Relaxed structures: Fm-3m LiH(100) on Fm-3m KI(110)

9 cells of LiH(100) on 2 of KI(110), with [02-1] along [1-1-2]; the film is strained by +1.5% and −4.3% in the plane and +0.5% along its normal. The learned potential PET-MAD placed the film on the substrate, for up to three pairs of terminations. DFT then relaxed up to 6 Å on each side of the interface, with the rest of the substrate held and the rest of the film rigid, and the same atoms of each slab alone.

The interface (81 H, 16 I, 16 K and 81 Li atoms), relaxed in r2SCAN+rVV10:
194
Lattice="4.9589 7.0129 0 -4.9589 7.0129 0 0 0 50.4" pbc="T T F"
I -2.475 7.013 7.098
I 2.484 7.013 7.098
K -2.479 10.516 7.211
K 2.48 10.516 7.211
K -4.955 7.014 9.519
K 0.004 7.014 9.519
I 0 3.508 9.562
I 0 10.521 9.562
K -2.479 3.506 12.037
K 2.479 3.506 12.037
I -2.479 7.013 12.037
I 2.479 7.013 12.037
K 0 0 14.517
I 0 3.506 14.517
K 0 7.013 14.517
I 0 10.519 14.517
K -2.479 3.506 16.996
K 2.479 3.506 16.996
I -2.479 7.013 16.996
I 2.479 7.013 16.996
K 0 0 19.476
I 0 3.506 19.476
K 0 7.013 19.476
I 0 10.519 19.476
K -2.46 10.535 21.935
K 2.465 10.533 21.935
I -2.48 7.028 21.991
I 2.482 7.028 21.986
I 0.004 3.531 24.27
K 0 0.043 24.42
K 0.002 7.023 24.412
I 0.004 10.545 24.358
Li 0.072 3.576 27.157
H -3.544 6.33 27.183
H 2.558 7.083 27.204
H -1.27 7.834 27.186
Li -1.004 9.842 27.221
Li 1.152 11.339 27.246
H -0.196 1.575 27.329
H 0.342 5.579 27.308
H 2.019 3.184 27.366
H -1.874 3.975 27.378
Li 2.286 5.117 27.365
Li -1.59 5.889 27.4
Li -3.225 8.278 27.388
Li 2.824 9.053 27.364
H 0.916 9.383 27.449
H -0.766 11.803 27.448
Li 4.466 6.68 27.535
Li 0.643 7.492 27.52
Li -0.2 1.661 29.341
Li 2.002 3.195 29.308
Li -1.853 3.959 29.313
H 2.269 5.155 29.347
Li 0.349 5.496 29.34
H -1.588 5.934 29.327
H -3.222 8.235 29.324
Li 0.893 9.451 29.346
Li -0.747 11.729 29.347
H 0.075 3.579 29.358
Li -3.504 6.289 29.374
H 4.481 6.705 29.382
Li 2.553 7.085 29.407
H 0.626 7.463 29.375
Li -1.306 7.882 29.367
H 2.837 9.014 29.351
H -1.031 9.798 29.365
H 1.178 11.385 29.365
Li 0.075 3.578 31.341
H -3.505 6.309 31.35
H -1.306 7.86 31.349
Li -1.031 9.815 31.348
Li 1.179 11.366 31.35
H -0.198 1.629 31.353
H 2.002 3.187 31.356
H -1.854 3.97 31.356
Li 2.277 5.128 31.353
H 0.347 5.528 31.352
Li -1.576 5.91 31.355
Li 4.485 6.695 31.362
H 2.553 7.085 31.356
Li 0.622 7.476 31.361
Li -3.234 8.261 31.354
Li 2.83 9.042 31.353
H 0.903 9.421 31.363
H -0.755 11.762 31.363
Li -0.201 1.631 33.359
Li 2.003 3.189 33.359
H 0.074 3.579 33.359
Li -1.854 3.968 33.359
H 2.278 5.137 33.359
Li 0.35 5.527 33.359
H -1.579 5.916 33.359
Li -3.507 6.306 33.359
H 4.482 6.696 33.359
Li 2.554 7.085 33.359
H 0.625 7.475 33.359
Li -1.303 7.864 33.359
H -3.232 8.254 33.359
H 2.829 9.033 33.359
Li 0.901 9.423 33.359
H -1.028 9.812 33.359
H 1.176 11.371 33.359
Li -0.752 11.76 33.359
H -0.201 1.631 35.365
H 2.003 3.189 35.365
Li 0.074 3.579 35.365
H -1.854 3.968 35.365
Li 2.278 5.137 35.365
H 0.35 5.527 35.365
Li -1.579 5.916 35.365
H -3.507 6.306 35.365
Li 4.482 6.696 35.365
H 2.554 7.085 35.365
Li 0.625 7.475 35.365
H -1.303 7.864 35.365
Li -3.232 8.254 35.365
Li 2.829 9.033 35.365
H 0.901 9.423 35.365
Li -1.028 9.812 35.365
Li 1.176 11.371 35.365
H -0.752 11.76 35.365
Li -0.201 1.631 37.372
Li 2.003 3.189 37.372
H 0.074 3.579 37.372
Li -1.854 3.968 37.372
H 2.278 5.137 37.372
Li 0.35 5.527 37.372
H -1.579 5.916 37.372
Li -3.507 6.306 37.372
H 4.482 6.696 37.372
Li 2.554 7.085 37.372
H 0.625 7.475 37.372
Li -1.303 7.864 37.372
H -3.232 8.254 37.372
H 2.829 9.033 37.372
Li 0.901 9.423 37.372
H -1.028 9.812 37.372
H 1.176 11.371 37.372
Li -0.752 11.76 37.372
H -0.201 1.631 39.378
H 2.003 3.189 39.378
Li 0.074 3.579 39.378
H -1.854 3.968 39.378
Li 2.278 5.137 39.378
H 0.35 5.527 39.378
Li -1.579 5.916 39.378
H -3.507 6.306 39.378
Li 4.482 6.696 39.378
H 2.554 7.085 39.378
Li 0.625 7.475 39.378
H -1.303 7.864 39.378
Li -3.232 8.254 39.378
Li 2.829 9.033 39.378
H 0.901 9.423 39.378
Li -1.028 9.812 39.378
Li 1.176 11.371 39.378
H -0.752 11.76 39.378
Li -0.202 1.631 41.366
Li 2.002 3.189 41.366
H 0.076 3.579 41.364
Li -1.855 3.968 41.366
H 2.28 5.138 41.364
Li 0.349 5.527 41.366
H -1.577 5.917 41.364
Li -3.508 6.306 41.366
H 4.484 6.696 41.364
Li 2.553 7.085 41.366
H 0.627 7.475 41.364
Li -1.304 7.864 41.366
H -3.23 8.254 41.364
H 2.831 9.034 41.364
Li 0.9 9.423 41.366
H -1.026 9.813 41.364
H 1.178 11.371 41.364
Li -0.753 11.76 41.366
Li 0.075 3.577 43.295
Li 2.279 5.135 43.295
Li -1.578 5.914 43.295
Li 4.483 6.693 43.295
Li 0.626 7.473 43.295
Li -3.231 8.252 43.295
Li 2.83 9.031 43.295
Li -1.027 9.81 43.295
Li 1.177 11.369 43.295
H -0.2 1.629 43.357
H 2.004 3.188 43.357
H -1.853 3.967 43.357
H 0.351 5.525 43.357
H -3.506 6.305 43.357
H 2.555 7.084 43.357
H -1.302 7.863 43.357
H 0.902 9.421 43.357
H -0.751 11.759 43.357

The strained slab of Fm-3m LiH(100) alone (81 H and 81 Li atoms), relaxed in r2SCAN+rVV10:
162
Lattice="4.9589 7.0129 0 -4.9589 7.0129 0 0 0 30.24" pbc="T T F"
H -0.2 1.63 7.119
H 2.004 3.189 7.119
H -1.853 3.968 7.119
H 0.351 5.526 7.119
H -3.506 6.305 7.119
H 2.555 7.085 7.119
H -1.302 7.864 7.119
H 0.902 9.422 7.119
H -0.751 11.76 7.119
Li 0.075 3.578 7.166
Li 2.28 5.136 7.166
Li -1.577 5.916 7.166
Li 4.483 6.695 7.166
Li 0.626 7.474 7.166
Li -3.23 8.253 7.166
Li 2.83 9.033 7.166
Li -1.026 9.812 7.166
Li 1.178 11.37 7.166
Li -0.201 1.631 9.113
Li 2.003 3.189 9.113
H 0.075 3.579 9.118
Li -1.854 3.968 9.113
H 2.279 5.137 9.118
Li 0.35 5.527 9.113
H -1.578 5.916 9.118
Li -3.507 6.306 9.113
H 4.483 6.696 9.118
Li 2.554 7.085 9.113
H 0.626 7.475 9.118
Li -1.303 7.864 9.113
H -3.231 8.254 9.118
H 2.83 9.033 9.118
Li 0.901 9.423 9.113
H -1.027 9.812 9.118
H 1.177 11.371 9.118
Li -0.752 11.761 9.113
H -0.2 1.631 11.109
H 2.004 3.189 11.109
Li 0.075 3.579 11.107
H -1.853 3.969 11.109
Li 2.279 5.138 11.107
H 0.351 5.527 11.109
Li -1.578 5.917 11.107
H -3.506 6.306 11.109
Li 4.483 6.696 11.107
H 2.555 7.086 11.109
Li 0.626 7.475 11.107
H -1.302 7.865 11.109
Li -3.231 8.254 11.107
Li 2.83 9.034 11.107
H 0.902 9.423 11.109
Li -1.027 9.813 11.107
Li 1.177 11.371 11.107
H -0.751 11.761 11.109
Li -0.201 1.631 13.095
Li 2.003 3.19 13.095
H 0.075 3.579 13.095
Li -1.853 3.969 13.095
H 2.279 5.138 13.095
Li 0.35 5.527 13.095
H -1.578 5.917 13.095
Li -3.506 6.307 13.095
H 4.483 6.696 13.095
Li 2.554 7.086 13.095
H 0.626 7.476 13.095
Li -1.303 7.865 13.095
H -3.231 8.255 13.095
H 2.83 9.034 13.095
Li 0.901 9.423 13.095
H -1.027 9.813 13.095
H 1.177 11.371 13.095
Li -0.752 11.761 13.095
H -0.201 1.631 15.102
H 2.003 3.19 15.102
Li 0.075 3.579 15.102
H -1.853 3.969 15.102
Li 2.279 5.138 15.102
H 0.35 5.527 15.102
Li -1.578 5.917 15.102
H -3.506 6.307 15.102
Li 4.483 6.696 15.102
H 2.554 7.086 15.102
Li 0.626 7.476 15.102
H -1.303 7.865 15.102
Li -3.231 8.255 15.102
Li 2.83 9.034 15.102
H 0.901 9.423 15.102
Li -1.027 9.813 15.102
Li 1.177 11.371 15.102
H -0.752 11.761 15.102
Li -0.201 1.631 17.108
Li 2.003 3.19 17.108
H 0.075 3.579 17.108
Li -1.853 3.969 17.108
H 2.279 5.138 17.108
Li 0.35 5.527 17.108
H -1.578 5.917 17.108
Li -3.506 6.307 17.108
H 4.483 6.696 17.108
Li 2.554 7.086 17.108
H 0.626 7.476 17.108
Li -1.303 7.865 17.108
H -3.231 8.255 17.108
H 2.83 9.034 17.108
Li 0.901 9.423 17.108
H -1.027 9.813 17.108
H 1.177 11.371 17.108
Li -0.752 11.761 17.108
H -0.201 1.631 19.114
H 2.003 3.19 19.114
Li 0.075 3.579 19.114
H -1.853 3.969 19.114
Li 2.279 5.138 19.114
H 0.35 5.527 19.114
Li -1.578 5.917 19.114
H -3.506 6.307 19.114
Li 4.483 6.696 19.114
H 2.554 7.086 19.114
Li 0.626 7.476 19.114
H -1.303 7.865 19.114
Li -3.231 8.255 19.114
Li 2.83 9.034 19.114
H 0.901 9.423 19.114
Li -1.027 9.813 19.114
Li 1.177 11.371 19.114
H -0.752 11.761 19.114
Li -0.201 1.631 21.102
Li 2.003 3.19 21.102
H 0.076 3.58 21.101
Li -1.854 3.969 21.102
H 2.28 5.138 21.101
Li 0.35 5.527 21.102
H -1.576 5.918 21.101
Li -3.507 6.307 21.102
H 4.484 6.697 21.101
Li 2.554 7.086 21.102
H 0.628 7.476 21.101
Li -1.303 7.865 21.102
H -3.229 8.255 21.101
H 2.831 9.034 21.101
Li 0.901 9.424 21.102
H -1.026 9.814 21.101
H 1.179 11.372 21.101
Li -0.752 11.761 21.102
Li 0.076 3.577 23.031
Li 2.28 5.136 23.031
Li -1.577 5.915 23.031
Li 4.484 6.694 23.031
Li 0.627 7.473 23.031
Li -3.23 8.253 23.031
Li 2.831 9.032 23.031
Li -1.026 9.811 23.031
Li 1.178 11.37 23.031
H -0.199 1.63 23.094
H 2.005 3.189 23.094
H -1.852 3.968 23.094
H 0.352 5.526 23.094
H -3.505 6.305 23.094
H 2.556 7.085 23.094
H -1.301 7.864 23.094
H 0.903 9.422 23.094
H -0.75 11.76 23.094
